Relaxed point defects in BeSiAs2 (I-42d)

Each is one defect in a periodic cell, named by the atoms that it adds and removes. Nearby atoms may have rearranged, and its site needn't be the most stable one. Unless it was free, the lattice is the bulk crystal's, which may come from another functional.

One interstitial Be atom (As24Be13Si12, charge +1, atomic moments summing to 0.5 μB), loosely relaxed in r2SCAN:
49
Lattice="2.6673 -8.002 -5.3219 2.6673 8.002 -5.3219 8.002 -2.6673 5.3219" pbc="T T T"
Be 5.359 -2.644 -7.988
Si 8.017 0.007 -7.958
As 4.059 -3.892 -6.636
As 6.673 -1.408 -6.632
As 4.003 1.446 -6.628
Be 2.688 -7.984 -5.308
Si 5.359 -5.346 -5.31
Be 2.694 -2.667 -5.334
Be 8.004 -2.639 -5.309
Si 5.345 0.019 -5.314
Si 10.674 0.013 -5.3
Be 2.682 2.699 -5.306
As 3.936 -6.664 -3.972
As 6.766 -3.993 -3.989
As 12.117 -3.965 -3.967
As 3.921 -1.329 -3.996
As 9.253 -1.313 -3.967
As 6.764 1.356 -3.978
As 3.931 4.021 -3.975
Be 2.67 -5.333 -2.668
Si 5.293 -2.71 -2.696
Be 8.017 0.031 -2.66
Si 5.349 2.688 -2.653
Be 7.957 -5.295 -2.616
Si 10.683 -2.642 -2.646
Be 2.74 -0.03 -2.615
As 6.685 -1.257 -1.351
As 9.32 -9.431 -1.292
As 6.679 -6.57 -1.304
As 3.997 -4.101 -1.326
As 9.365 -4.099 -1.334
As 1.362 -1.212 -1.317
As 4.037 1.257 -1.315
As 9.35 1.299 -1.323
As 6.668 4.136 -1.332
Be 5.343 -5.325 0.008
Si 2.682 -2.663 -0.004
Si 7.998 -2.716 -0.016
Be 5.34 -0.006 0.004
Si 8.025 2.746 -0.002
Be 8.019 0.012 0.059
As 9.462 -6.659 1.314
As 6.593 -3.994 1.344
As 4.093 -1.321 1.338
As 9.413 -1.34 1.356
As 6.616 1.361 1.356
Si 8.087 -5.276 2.609
Be 5.343 -2.645 2.651
Si 8.011 0.008 2.77

One interstitial Si atom (As24Be12Si13, charge +4), loosely relaxed in r2SCAN:
49
Lattice="2.6673 -8.002 -5.3219 2.6673 8.002 -5.3219 8.002 -2.6673 5.3219" pbc="T T T"
Be 5.346 -2.636 -7.984
Si 7.989 -0.011 -7.988
Be 5.338 2.651 -7.972
As 6.642 -1.391 -6.654
As 4.061 -3.887 -6.637
As 3.968 1.449 -6.636
Be 2.675 -7.972 -5.3
Si 5.321 -5.371 -5.318
Be 2.683 -2.694 -5.346
Be 7.964 -2.596 -5.321
Si 5.329 0.021 -5.334
Si 10.647 0.001 -5.298
Be 8.009 2.631 -5.332
Be 2.704 2.725 -5.297
As 6.798 -4.035 -4.058
As 3.915 -6.676 -3.974
As 3.935 -1.364 -4.03
As 9.229 -1.316 -3.953
As 6.727 1.34 -3.983
As 3.905 4.05 -3.981
As 12.124 -3.938 -3.946
Si 5.272 -2.814 -2.798
Si 10.661 -2.629 -2.653
Be 7.972 0.038 -2.691
Si 5.33 2.708 -2.68
Be 7.865 -5.249 -2.559
Be 2.814 -0.114 -2.604
As 9.376 -4.122 -1.357
As 4.006 1.275 -1.361
As 9.347 1.442 -1.401
As 9.287 -9.459 -1.277
As 6.672 -6.62 -1.339
As 4.013 -4.119 -1.313
As 6.574 -1.362 -1.326
As 1.338 -1.213 -1.316
As 6.615 4.172 -1.345
Si 8.164 -0.071 -0.1
Si 7.933 -2.843 0.003
Si 2.684 -2.659 -0.018
Be 5.222 -0.036 -0.025
Si 8.025 2.887 -0.025
As 6.731 1.255 1.236
As 9.482 -6.709 1.293
As 4.078 -1.345 1.347
As 6.527 -4.07 1.38
As 9.368 -1.42 1.42
Si 8.177 -5.268 2.536
Be 5.328 -2.647 2.659
Si 8.011 -0.025 2.859

One interstitial Si atom (As24Be12Si13, charge +2), relaxed in r2SCAN:
49
Lattice="2.6673 -8.002 -5.3219 2.6673 8.002 -5.3219 8.002 -2.6673 5.3219" pbc="T T T"
Be 5.377 -2.592 -7.914
As 4.059 1.393 -6.685
As 3.961 -3.94 -6.583
As 6.701 -1.402 -6.615
Be 2.743 2.579 -5.407
Si 5.355 -5.354 -5.293
Be 8 -2.669 -5.304
Si 5.347 -0.004 -5.301
Si 10.647 0 -5.311
As 3.915 -6.675 -3.989
As 6.752 -3.988 -3.988
As 12.075 -3.941 -4.002
As 3.917 -1.328 -3.986
As 9.24 -1.337 -3.974
As 6.775 1.343 -3.987
As 4.036 3.986 -4.002
Si 5.34 -7.997 -2.664
Be 2.682 -5.321 -2.694
Be 7.965 -5.315 -2.65
Si 5.334 -2.666 -2.662
Be 2.701 -0.009 -2.655
Be 7.983 -0.033 -2.669
Si 10.639 -2.656 -2.631
Si 5.368 2.615 -2.613
As 1.329 -1.224 -1.351
As 9.337 1.273 -1.384
As 6.642 4.135 -1.354
As 9.268 -9.473 -1.295
As 6.662 -6.585 -1.325
As 4.002 -4.096 -1.346
As 9.316 -4.091 -1.327
As 6.649 -1.229 -1.332
As 3.993 1.238 -1.319
Si 2.703 -2.618 -0.071
Be 5.333 -5.327 -0.012
Be 10.64 -5.284 0.021
Si 7.958 -2.678 -0.04
Be 0.023 0.018 -0.021
Be 5.316 -0.012 -0.004
Si 7.944 2.701 -0.019
As 9.434 -6.676 1.309
As 6.575 -4.002 1.328
As 4.083 -1.331 1.33
Si 9.576 1.303 1.324
As 6.509 1.354 1.339
As 9.389 -1.385 1.354
Si 8.039 -5.317 2.615
Be 5.321 -2.674 2.626
Si 7.905 -0.033 2.71

One interstitial Si atom (As24Be12Si13, charge +1, atomic moments summing to 0.4 μB), loosely relaxed in r2SCAN:
49
Lattice="2.6673 -8.002 -5.3219 2.6673 8.002 -5.3219 8.002 -2.6673 5.3219" pbc="T T T"
Be 5.389 -2.622 -7.945
As 4.048 1.412 -6.668
As 3.949 -3.935 -6.585
As 6.694 -1.413 -6.625
Be 2.739 2.606 -5.355
Si 5.362 -5.349 -5.309
Be 8.012 -2.669 -5.313
Si 5.351 -0.003 -5.307
Si 10.656 -0.013 -5.315
As 3.925 -6.681 -3.996
As 6.762 -3.983 -3.994
As 12.069 -3.947 -3.99
As 3.912 -1.322 -3.988
As 9.241 -1.335 -3.967
As 6.806 1.313 -3.986
As 4.073 3.98 -3.988
Si 5.347 -8.005 -2.664
Be 2.687 -5.326 -2.693
Si 5.338 -2.663 -2.681
Be 2.688 -0.014 -2.656
Be 7.994 -0.042 -2.658
Be 7.935 -5.31 -2.644
Si 10.646 -2.651 -2.632
Si 5.425 2.622 -2.638
As 4.025 -4.096 -1.362
As 3.996 1.259 -1.361
As 9.321 1.272 -1.353
As 6.662 4.136 -1.352
As 9.301 -9.454 -1.31
As 6.66 -6.59 -1.314
As 9.314 -4.093 -1.337
As 1.352 -1.246 -1.33
As 6.649 -1.237 -1.327
Be 5.335 -5.335 -0.004
Be 10.636 -5.285 0.019
Si 2.745 -2.653 -0.05
Si 7.968 -2.683 -0.031
Be 0.02 0.006 -0.025
Be 5.269 -0.008 -0.034
Si 7.891 2.682 0.016
As 9.426 -6.673 1.321
As 6.574 -4.004 1.335
As 4.096 -1.327 1.327
As 6.401 1.35 1.327
As 9.385 -1.386 1.355
Si 9.527 1.356 1.356
Si 8.026 -5.32 2.641
Be 5.332 -2.664 2.635
Si 7.896 0.023 2.637

As in place of one Be atom (As25Be11Si12, charge +3), loosely relaxed in r2SCAN:
48
Lattice="2.6673 -8.002 -5.3219 2.6673 8.002 -5.3219 8.002 -2.6673 5.3219" pbc="T T T"
As 5.336 -0.003 -10.632
Be 5.397 -2.701 -7.961
Be 5.264 2.704 -7.953
Si 8.043 -0.057 -7.922
As 3.99 -3.894 -6.645
As 6.652 -1.426 -6.629
As 4.004 1.426 -6.637
Si 5.392 -5.285 -5.382
Be 7.994 -2.675 -5.326
Si 5.325 0.005 -5.309
Si 10.621 0.028 -5.265
Be 7.986 2.65 -5.334
Si 5.378 5.28 -5.273
As 6.755 -3.991 -3.974
As 3.901 -1.344 -3.991
As 9.22 -1.343 -3.987
As 6.756 1.332 -3.999
As 3.909 3.983 -3.991
As 4.019 -6.549 -3.875
As 11.978 -4.117 -3.879
Be 8.006 -5.324 -2.674
Si 5.33 -2.653 -2.658
Be 7.976 -0.003 -2.674
Be 2.706 0.073 -2.709
Si 10.602 2.632 -2.705
Si 5.344 2.657 -2.675
Be 7.967 5.252 -2.707
Si 10.621 -2.613 -2.61
As 9.231 -9.343 -1.441
As 1.45 -1.325 -1.442
As 6.685 -6.566 -1.334
As 4.006 -4.095 -1.344
As 9.321 -4.096 -1.327
As 6.665 -1.241 -1.333
As 4.017 1.242 -1.333
As 9.329 1.219 -1.34
As 6.646 4.092 -1.334
Si 7.955 2.624 -0.073
Be 10.658 -5.314 -0.009
Si 7.994 -2.659 -0.016
Be 5.35 0.002 -0.016
Be 10.671 0.007 -0.014
As 9.426 -6.651 1.319
As 6.573 -4.007 1.297
As 4.11 -1.321 1.329
As 9.429 -1.33 1.304
As 6.569 1.337 1.338
Si 8.062 0.035 2.607

As in place of one Be atom (As25Be11Si12, charge +2, atomic moments summing to 0.5 μB), loosely relaxed in r2SCAN:
48
Lattice="2.6673 -8.002 -5.3219 2.6673 8.002 -5.3219 8.002 -2.6673 5.3219" pbc="T T T"
Be 5.39 -2.708 -7.948
Si 8.045 -0.042 -7.937
Be 5.277 2.702 -7.949
As 4 -3.904 -6.635
As 6.671 -1.424 -6.64
As 3.999 1.425 -6.637
Si 5.385 -5.303 -5.358
Be 8.003 -2.666 -5.323
Si 5.34 0.005 -5.321
Si 10.63 0.039 -5.29
Be 7.99 2.653 -5.327
Si 5.369 5.281 -5.297
As 6.765 -3.984 -3.983
As 3.922 -1.337 -4.002
As 9.234 -1.334 -3.989
As 6.756 1.335 -3.993
As 3.911 3.986 -3.992
As 4.024 -6.545 -3.858
As 11.951 -4.143 -3.831
Be 7.999 -5.326 -2.672
Si 5.336 -2.662 -2.656
Be 7.986 0 -2.671
Be 2.719 0.06 -2.727
Si 10.633 2.625 -2.701
Si 5.34 2.662 -2.67
Be 7.956 5.278 -2.717
Si 10.613 -2.629 -2.602
As 9.186 -9.289 -1.478
As 1.503 -1.371 -1.481
As 6.668 -6.558 -1.327
As 4.016 -4.107 -1.334
As 9.307 -4.093 -1.311
As 6.665 -1.239 -1.33
As 4.012 1.243 -1.337
As 9.33 1.232 -1.332
As 6.653 4.1 -1.337
Si 7.954 2.637 -0.051
Be 10.665 -5.315 -0.006
Si 7.98 -2.664 0
Be 5.334 -0.005 -0.019
Be 10.666 0.004 -0.007
As 10.664 5.319 -0.011
As 9.432 -6.665 1.311
As 6.572 -4.013 1.323
As 4.093 -1.329 1.309
As 9.416 -1.326 1.315
As 6.558 1.334 1.322
Si 8.039 0.049 2.615

Be in place of one As atom (As23Be13Si12, charge +1), loosely relaxed in r2SCAN:
48
Lattice="2.6673 -8.002 -5.3219 2.6673 8.002 -5.3219 8.002 -2.6673 5.3219" pbc="T T T"
Be 5.362 -2.653 -8.003
Si 7.924 -0.024 -7.905
Be 5.141 2.843 -7.794
As 3.997 -3.848 -6.719
As 6.666 -1.483 -6.595
As 4.021 1.371 -6.644
Si 5.249 -5.303 -5.381
Be 8.008 -2.706 -5.298
Si 5.357 -0.031 -5.291
Si 10.653 -0.015 -5.308
Be 2.684 2.676 -5.315
Be 8.016 2.651 -5.313
Si 5.343 5.34 -5.296
As 6.73 -4.03 -3.999
As 12.099 -3.996 -3.985
As 3.906 -1.34 -3.986
As 9.245 -1.349 -3.977
As 6.767 1.334 -3.985
As 3.93 4 -3.991
Be 4.322 -6.608 -3.941
Be 7.974 -5.354 -2.675
Si 5.348 -2.665 -2.679
Si 10.658 -2.674 -2.664
Be 2.686 0.027 -2.686
Be 7.999 -0.001 -2.664
Si 5.345 2.668 -2.656
Be 8.002 5.333 -2.657
As 9.34 -9.361 -1.359
As 1.38 -1.245 -1.35
As 6.675 -6.599 -1.314
As 4.03 -4.09 -1.328
As 9.31 -4.09 -1.347
As 6.653 -1.229 -1.332
As 9.361 1.232 -1.339
As 3.986 1.269 -1.341
As 6.686 4.095 -1.328
Be 10.428 5.12 -0.252
Be 10.677 -5.309 -0.04
Si 7.996 -2.65 -0.019
Be 5.308 0.021 -0.017
Si 8.01 2.652 -0.022
As 9.455 -6.676 1.278
As 6.589 -3.989 1.322
As 4.072 -1.297 1.343
As 9.427 -1.328 1.314
As 6.575 1.34 1.31
Si 8.021 0.037 2.623
Si 8.008 -5.334 2.655

Be in place of one As atom (As23Be13Si12, charge -1), loosely relaxed in r2SCAN:
48
Lattice="2.6673 -8.002 -5.3219 2.6673 8.002 -5.3219 8.002 -2.6673 5.3219" pbc="T T T"
Be 5.347 -2.649 -8.001
Be 5.204 2.682 -7.937
As 4.047 -3.901 -6.668
As 6.706 -1.442 -6.647
As 4.006 1.369 -6.639
Si 5.281 -5.387 -5.261
Be 2.704 -2.674 -5.347
Be 8.014 -2.675 -5.314
Be 13.287 -2.564 -5.252
Si 5.365 -0.047 -5.318
Be 2.674 2.662 -5.316
Be 4.139 -6.866 -4.192
As 6.776 -4.001 -4.011
As 12.101 -3.991 -4.022
As 3.919 -1.346 -3.973
As 9.27 -1.348 -3.988
As 6.768 1.328 -4
As 3.933 3.992 -3.995
Si 5.256 -7.92 -2.688
Be 7.99 -5.345 -2.667
Si 5.364 -2.691 -2.677
Si 10.675 -2.701 -2.669
Be 8.014 -0.008 -2.674
Si 5.351 2.658 -2.656
Be 2.677 0.005 -2.647
As 9.324 -9.435 -1.359
As 4.012 -4.136 -1.37
As 6.687 -6.61 -1.325
As 9.336 -4.103 -1.327
As 1.326 -1.191 -1.271
As 6.67 -1.248 -1.327
As 9.346 1.239 -1.331
As 4.005 1.265 -1.33
As 6.689 4.089 -1.333
Si 8.01 -8.018 -0.019
Be 5.363 -5.358 -0.012
Si 2.67 -2.67 -0.012
Si 8.01 -2.669 -0.004
Be 5.316 -0.007 -0.008
Si 7.999 2.657 0.01
As 9.452 -6.683 1.302
As 6.592 -4.01 1.325
As 4.065 -1.33 1.324
As 9.425 -1.331 1.336
As 6.576 1.313 1.331
Be 5.332 -2.665 2.64
Si 8.033 -5.323 2.686
Si 8.012 0.014 2.68

Be in place of one As atom (As23Be13Si12, charge -3), relaxed in r2SCAN:
48
Lattice="2.6673 -8.002 -5.3219 2.6673 8.002 -5.3219 8.002 -2.6673 5.3219" pbc="T T T"
Be 5.339 -2.665 -7.977
As 6.709 -1.41 -6.676
As 4.028 1.441 -6.66
As 4.031 -3.919 -6.629
Si 5.353 -0.023 -5.352
Be 2.712 -7.902 -5.262
Be 2.678 -2.676 -5.327
Be 7.989 -2.669 -5.323
Be 2.679 2.667 -5.327
Si 5.135 -5.474 -5.14
Be 3.902 -6.688 -3.979
As 6.738 -4.014 -4.032
As 12.129 -3.972 -4.021
As 3.925 -1.33 -3.979
As 9.276 -1.344 -4.001
As 6.776 1.339 -4.02
As 3.936 4.001 -3.988
Si 5.182 -7.869 -2.826
Be 2.726 -5.406 -2.775
Be 7.967 -5.332 -2.67
Si 5.349 -2.707 -2.673
Si 10.706 -2.667 -2.661
Be 8.014 -0.002 -2.684
Be 2.684 0.014 -2.639
Si 5.342 2.638 -2.648
As 6.651 -6.627 -1.365
As 3.973 -4.131 -1.376
As 9.342 -9.445 -1.335
As 9.341 -4.085 -1.336
As 1.323 -1.193 -1.284
As 6.662 -1.242 -1.337
As 3.97 1.298 -1.3
As 9.338 1.259 -1.334
As 6.685 4.09 -1.337
Be 5.361 -5.338 -0.052
Si 8.019 -7.984 -0.029
Si 8.007 -2.655 -0.01
Si 2.699 -2.647 -0.002
Be 5.291 -0.009 -0.01
Si 7.996 2.67 0.023
As 6.591 -4.002 1.32
As 9.419 -1.314 1.337
As 6.562 1.319 1.331
As 9.439 -6.681 1.353
As 4.061 -1.318 1.367
Be 5.335 -2.646 2.63
Si 8.041 -5.323 2.657
Si 7.998 0.024 2.695

Be in place of one Si atom (As24Be13Si11, charge -2), relaxed in r2SCAN:
48
Lattice="2.6673 -8.002 -5.3219 2.6673 8.002 -5.3219 8.002 -2.6673 5.3219" pbc="T T T"
Be 5.336 -0.005 -10.631
Be 5.391 -2.646 -7.963
Be 5.285 2.639 -7.959
Si 7.972 -0.057 -7.941
As 4.01 -3.903 -6.645
As 6.613 -1.367 -6.584
As 4.057 1.363 -6.582
Be 7.972 -2.648 -5.36
Be 2.701 2.648 -5.36
Si 5.337 -5.349 -5.323
Be 2.684 -2.636 -5.291
Be 5.333 -0.005 -5.328
Si 10.654 0 -5.315
Be 7.975 2.635 -5.289
Si 5.338 5.317 -5.323
As 3.974 -1.283 -4.051
As 6.695 1.273 -4.056
As 3.921 -6.678 -3.968
As 6.74 -3.992 -3.99
As 12.087 -3.994 -3.967
As 9.238 -1.344 -3.99
As 3.918 3.988 -3.985
Be 7.992 -5.33 -2.668
Si 5.281 -2.642 -2.691
Be 2.69 -0.049 -2.698
Be 7.98 0.041 -2.702
Si 5.382 2.629 -2.704
Si 10.67 2.661 -2.653
Be 7.996 5.328 -2.669
Si 10.699 -2.611 -2.622
As 9.331 -9.426 -1.325
As 6.662 -6.588 -1.334
As 4.001 -4.104 -1.332
As 9.342 -4.085 -1.34
As 1.337 -1.245 -1.324
As 6.668 -1.248 -1.348
As 4.003 1.244 -1.348
As 9.333 1.24 -1.32
As 6.657 4.085 -1.327
Si 7.998 -2.67 -0.015
Be 5.336 -0.004 -0.014
Si 8.009 2.682 -0.002
As 9.424 -6.663 1.326
As 6.585 -4.009 1.33
As 4.087 -1.329 1.326
As 9.425 -1.337 1.323
As 6.59 1.331 1.335
Si 8.016 -0.006 2.67

Be in place of one Si atom (As24Be13Si11, charge -1, atomic moments summing to 0.6 μB), relaxed in r2SCAN:
48
Lattice="2.6673 -8.002 -5.3219 2.6673 8.002 -5.3219 8.002 -2.6673 5.3219" pbc="T T T"
Be 5.337 -0.005 -10.635
Be 5.373 -2.655 -7.967
Be 5.3 2.646 -7.962
Si 7.974 -0.046 -7.946
As 4.01 -3.906 -6.654
As 6.597 -1.367 -6.614
As 4.072 1.366 -6.611
Si 5.337 -5.345 -5.321
Be 2.686 -2.642 -5.287
Be 7.967 -2.64 -5.34
Be 5.334 -0.006 -5.282
Si 10.659 0.003 -5.317
Be 2.702 2.643 -5.338
Be 7.976 2.637 -5.284
Si 5.338 5.319 -5.315
As 3.974 -1.291 -4.06
As 6.696 1.285 -4.06
As 3.918 -6.679 -3.984
As 6.746 -3.987 -3.998
As 12.089 -3.992 -3.98
As 9.236 -1.337 -3.997
As 3.926 3.977 -3.989
Be 7.993 -5.33 -2.66
Si 5.283 -2.647 -2.683
Be 2.691 -0.048 -2.688
Be 7.975 0.035 -2.686
Si 5.381 2.631 -2.68
Si 10.673 2.663 -2.652
Be 7.998 5.333 -2.663
Si 10.693 -2.624 -2.621
As 6.667 -1.251 -1.351
As 9.333 -9.426 -1.33
As 6.662 -6.581 -1.338
As 4 -4.101 -1.333
As 9.336 -4.087 -1.339
As 1.345 -1.246 -1.329
As 4 1.24 -1.349
As 9.334 1.233 -1.334
As 6.663 4.096 -1.329
Si 7.996 -2.671 -0.004
Be 5.332 -0.004 -0.009
Si 8.007 2.675 0.007
As 9.425 -6.66 1.32
As 6.58 -4.011 1.327
As 4.091 -1.33 1.324
As 9.431 -1.339 1.319
As 6.582 1.329 1.329
Si 8.012 -0.004 2.667

Si in place of one Be atom (As24Be11Si13, charge +2), loosely relaxed in r2SCAN:
48
Lattice="2.6673 -8.002 -5.3219 2.6673 8.002 -5.3219 8.002 -2.6673 5.3219" pbc="T T T"
Be 5.375 -2.688 -7.971
Be 5.284 2.693 -7.968
Si 8.03 -0.044 -7.941
As 3.998 -3.899 -6.648
As 6.656 -1.427 -6.636
As 4.006 1.426 -6.642
Si 5.371 -5.302 -5.36
Be 7.995 -2.676 -5.324
Si 13.332 -2.665 -5.319
Si 5.329 0.002 -5.313
Si 10.636 0.019 -5.285
Be 7.988 2.66 -5.334
Si 5.36 5.296 -5.288
As 6.754 -3.994 -3.98
As 3.908 -1.339 -3.992
As 9.229 -1.34 -3.988
As 6.756 1.335 -3.998
As 3.907 3.987 -3.988
As 3.971 -6.609 -3.927
As 12.029 -4.058 -3.931
Be 8.004 -5.33 -2.673
Si 5.33 -2.658 -2.659
Be 2.694 0.042 -2.696
Be 7.982 -0.004 -2.674
Si 10.619 2.646 -2.688
Si 5.34 2.658 -2.671
Be 7.976 5.283 -2.696
Si 10.638 -2.627 -2.625
As 9.278 -9.373 -1.398
As 1.395 -1.289 -1.389
As 6.678 -6.571 -1.333
As 3.997 -4.093 -1.342
As 9.327 -4.093 -1.332
As 6.666 -1.243 -1.332
As 4.008 1.243 -1.331
As 9.329 1.224 -1.338
As 6.654 4.091 -1.334
Si 7.972 2.638 -0.051
Be 10.664 -5.319 -0.008
Si 7.997 -2.663 -0.014
Be 5.343 0 -0.011
Be 10.67 0.002 -0.01
As 9.421 -6.651 1.324
As 6.574 -4.003 1.308
As 4.098 -1.327 1.326
As 9.429 -1.335 1.313
As 6.576 1.336 1.334
Si 8.048 0.026 2.62

Si in place of one Be atom (As24Be11Si13, charge +1, atomic moments summing to 0.3 μB), loosely relaxed in r2SCAN:
48
Lattice="2.6673 -8.002 -5.3219 2.6673 8.002 -5.3219 8.002 -2.6673 5.3219" pbc="T T T"
Be 5.386 -2.684 -7.977
Si 8.025 -0.034 -7.962
Be 5.284 2.678 -7.977
As 4.004 -3.891 -6.652
As 6.672 -1.425 -6.641
As 4 1.432 -6.634
Si 5.356 -5.325 -5.364
Be 7.997 -2.669 -5.323
Si 5.327 -0.005 -5.321
Be 2.668 2.673 -5.321
Be 7.994 2.656 -5.314
As 6.746 -3.998 -3.993
As 3.907 -1.34 -3.99
As 9.238 -1.32 -4
As 6.752 1.329 -3.991
As 3.928 3.998 -3.999
As 3.93 -6.637 -3.949
As 12.024 -4.051 -3.909
Be 7.994 -5.327 -2.677
Si 5.325 -2.672 -2.651
Be 2.702 0.036 -2.706
Be 7.986 -0.004 -2.673
Si 5.338 2.66 -2.668
Si 10.655 2.652 -2.669
Be 7.981 5.304 -2.679
Si 10.638 -2.62 -2.629
As 9.238 -9.328 -1.372
As 1.468 -1.324 -1.377
As 6.64 -6.541 -1.339
As 4.024 -4.143 -1.339
As 9.321 -4.087 -1.333
As 6.663 -1.24 -1.33
As 4.01 1.236 -1.333
As 9.334 1.23 -1.333
As 6.656 4.097 -1.329
Si 10.637 5.297 -0.06
Si 7.96 -7.937 0.01
Be 10.663 -5.318 -0.015
Si 2.739 -2.723 0.005
Si 7.98 -2.668 -0.003
Be 5.339 -0.005 -0.011
Si 7.973 2.643 -0.042
As 9.428 -6.652 1.328
As 6.573 -4.005 1.348
As 4.109 -1.335 1.329
As 9.416 -1.329 1.325
As 6.568 1.334 1.334
Si 8.024 0.035 2.639

As in place of one Si atom (As65Be32Si31, charge +1), relaxed in r2SCAN:
128
Lattice="0 -10.6694 -10.6438 -10.6694 0 -10.6438 10.6694 0 -10.6438" pbc="T T T"
As -1.393 -9.188 -27.995
As -3.924 -9.34 -25.278
As -1.426 -6.657 -25.281
As 1.47 -9.306 -25.228
Be -2.681 -10.637 -23.923
Si -0.025 -7.984 -23.928
Be -2.672 -5.332 -23.938
Be 2.666 -5.333 -23.941
As -6.666 -9.432 -22.623
As -1.331 -9.421 -22.602
As 3.999 -9.421 -22.625
As -4.008 -6.577 -22.618
As 1.33 -6.574 -22.614
As -1.327 -4.09 -22.623
Be -5.328 -10.663 -21.286
Si -2.677 -7.994 -21.279
Si 2.663 -8.005 -21.286
Be -5.337 -5.336 -21.279
Be -0.009 -5.331 -21.277
Be 5.333 -5.337 -21.28
As -9.426 -9.334 -19.97
As -4.093 -9.333 -19.952
As 1.242 -9.332 -19.955
As 6.564 -9.324 -19.968
As -6.578 -6.678 -19.96
As -1.241 -6.675 -19.954
As 4.089 -6.675 -19.961
As -4.095 -3.996 -19.958
As 1.25 -3.997 -19.959
As -1.246 -1.34 -19.969
Si -7.977 -10.654 -18.656
Be -10.644 -7.99 -18.636
Be -5.336 -8.001 -18.618
Be -0.002 -8.006 -18.615
Be 5.326 -8.004 -18.619
Si -2.675 -5.339 -18.634
Si 2.667 -5.341 -18.628
Be -5.338 -2.671 -18.618
Be -0.028 -2.684 -18.637
Be 5.34 -2.669 -18.619
As 1.393 -1.486 -17.354
As -6.673 -9.248 -17.292
As -1.34 -9.247 -17.295
As 3.991 -9.246 -17.298
As -9.329 -6.753 -17.298
As -3.994 -6.764 -17.296
As 1.338 -6.76 -17.298
As 6.666 -6.758 -17.304
As -6.677 -3.91 -17.295
As -1.343 -3.921 -17.297
As 4.001 -3.916 -17.303
As -3.999 -1.424 -17.293
Be -7.994 -7.986 -15.972
Be -2.667 -8.005 -15.957
Be 2.663 -8.005 -15.958
Si -5.336 -5.337 -15.978
Si -0.004 -5.344 -15.968
Si 5.333 -5.337 -15.956
Be -8.005 -2.667 -15.957
Be -2.679 -2.685 -15.972
Be 8.001 -2.668 -15.959
As 0 -0.004 -15.981
Be 7.978 -7.99 -15.935
Be 2.688 -2.682 -15.936
As -3.91 -9.343 -14.636
As 1.423 -9.345 -14.64
As -6.758 -6.661 -14.632
As -1.427 -6.665 -14.634
As 3.906 -6.668 -14.636
As -9.244 -4.008 -14.636
As -3.912 -4.014 -14.634
As 1.424 -4.016 -14.639
As 6.76 -4.006 -14.638
As -1.475 -1.367 -14.582
As -6.76 -1.33 -14.635
As 3.922 -1.334 -14.632
Si -5.334 -8.003 -13.311
Si 0 -8.007 -13.312
Si 5.328 -7.998 -13.298
Be -2.669 -5.339 -13.296
Be 2.668 -5.34 -13.293
Si -5.337 -2.672 -13.311
Si 0.022 -2.688 -13.285
Si 5.34 -2.675 -13.298
Be 2.676 -0.034 -13.28
Be 8.003 -0.002 -13.3
As -1.33 -9.427 -11.978
As -4.01 -6.579 -11.977
As 1.324 -6.583 -11.978
As -6.66 -4.096 -11.978
As -1.332 -4.098 -11.971
As 4.005 -4.095 -11.975
As -4.002 -1.253 -11.98
As 1.328 -1.251 -11.958
As -9.342 -1.248 -11.977
As 6.664 -1.242 -11.977
Si -2.671 -8.005 -10.655
Si 2.672 -8 -10.655
Si -8 -2.67 -10.656
Si 7.995 -2.675 -10.654
Be 0.004 -5.341 -10.632
Si -2.665 -2.669 -10.642
Si 2.674 -2.679 -10.635
Be -0.002 -0.001 -10.627
Be 5.324 -0.008 -10.642
As -1.252 -6.678 -9.315
As -4.092 -3.999 -9.316
As 1.239 -3.998 -9.308
As -6.566 -1.35 -9.326
As -1.244 -1.342 -9.313
As 4.09 -1.34 -9.31
Si -2.669 -5.333 -7.984
Si 2.674 -5.334 -7.989
Be -0.001 -2.667 -7.971
Si -2.665 0 -7.982
Si 2.664 -0.003 -7.982
Si 7.976 -0.018 -8.011
As -1.341 -3.913 -6.653
As -3.994 -1.426 -6.656
As 1.338 -1.426 -6.652
Si 0.002 -5.33 -5.325
Si -5.328 -0.004 -5.325
Si -0.001 -0.003 -5.327
Si 5.325 0.001 -5.326
As -1.426 -1.33 -3.996
Si -0.001 -2.667 -2.669
Be 2.662 -0.002 -2.656
Be -0.002 -0.002 -0.002
